Relaxed crystal structures

Zr9S2 (P21/c), relaxed in PBEsol:
{"group": "P2_1/c", "cell": {"a": 6.528, "b": 6.639, "c": 10.113, "beta": 95.41}, "sites": [["S", "4e", 0.2677, 0.6111, 0.3329], ["Zr", "2a", 0, 0, 0], ["Zr", "4e", 0.4141, 0.9529, 0.2604], ["Zr", "4e", 0.0807, 0.2818, 0.2396], ["Zr", "4e", 0.3906, 0.2096, 0.9977], ["Zr", "4e", 0.198, 0.6159, 0.046]]}

Zr9S2 (P21/c), relaxed in r2SCAN:
{"group": "P2_1/c", "cell": {"a": 6.609, "b": 6.703, "c": 10.294, "beta": 95.54}, "sites": [["S", "4e", 0.2673, 0.6105, 0.3341], ["Zr", "2a", 0, 0, 0], ["Zr", "4e", 0.4158, 0.9506, 0.2595], ["Zr", "4e", 0.0823, 0.2792, 0.2402], ["Zr", "4e", 0.3899, 0.2111, 0.9971], ["Zr", "4e", 0.1969, 0.6136, 0.0453]]}

Zr8S (P63/mcm), relaxed in r2SCAN:
{"group": "P6_3/mcm", "cell": {"a": 8.698, "c": 6.186}, "sites": [["S", "2b", 0, 0, 0], ["Zr", "4d", "1/3", "2/3", 0], ["Zr", "6g", 0.2361, 0, 0.25], ["Zr", "6g", 0.592, 0, 0.25]]}

Zr4S5 (C2/m), relaxed in r2SCAN:
{"group": "C2/m", "cell": {"a": 12.262, "b": 3.705, "c": 8.971, "beta": 120}, "sites": [["Zr", "4i", 0.1912, 0, 0.784], ["Zr", "4i", 0.4117, 0, 0.5966], ["S", "4i", 0.1939, 0, 0.3015], ["S", "4i", 0.3935, 0, 0.0945], ["S", "2c", 0, 0, 0.5]]}

Zr3S4 (I4132), relaxed in r2SCAN:
{"group": "I4_132", "cell": {"a": 10.334}, "sites": [["Zr", "24h", 0.125, 0.3776, 0.8724], ["S", "8b", 0.875, 0.875, 0.875], ["S", "24g", 0.125, 0.1216, 0.3716]]}

Zr9S (Fddd), relaxed in r2SCAN:
{"group": "Fddd", "origin": 2, "cell": {"a": 13.974, "b": 14.274, "c": 17.794}, "sites": [["Zr", "16g", 0.125, 0.125, 0.9884], ["Zr", "32h", 0.0957, 0.8927, 0.0205], ["Zr", "32h", 0.013, 0.0184, 0.1404], ["Zr", "32h", 0.0392, 0.0409, 0.4253], ["Zr", "32h", 0.0504, 0.0578, 0.702], ["S", "16e", 0.3959, 0.125, 0.125]]}

Zr6S (F222), relaxed in r2SCAN:
{"group": "F222", "cell": {"a": 13.842, "b": 13.898, "c": 18.936}, "sites": [["Zr", "8g", 0, 0, 0.8619], ["Zr", "8h", 0.25, 0.25, 0.882], ["Zr", "16k", 0.9654, 0.7857, 0.8746], ["Zr", "16k", 0.7836, 0.972, 0.8669], ["Zr", "16k", 0.8895, 0.8904, 0.0165], ["Zr", "16k", 0.8606, 0.859, 0.7317], ["Zr", "16k", 0.9125, 0.9157, 0.3034], ["Zr", "16k", 0.8372, 0.8361, 0.4447], ["Zr", "16k", 0.9256, 0.9273, 0.5755], ["Zr", "16k", 0.8224, 0.8207, 0.175], ["S", "8e", 0.2706, 0, 0], ["S", "8j", 0.4748, 0.25, 0.25], ["S", "8f", 0, 0.273, 0]]}
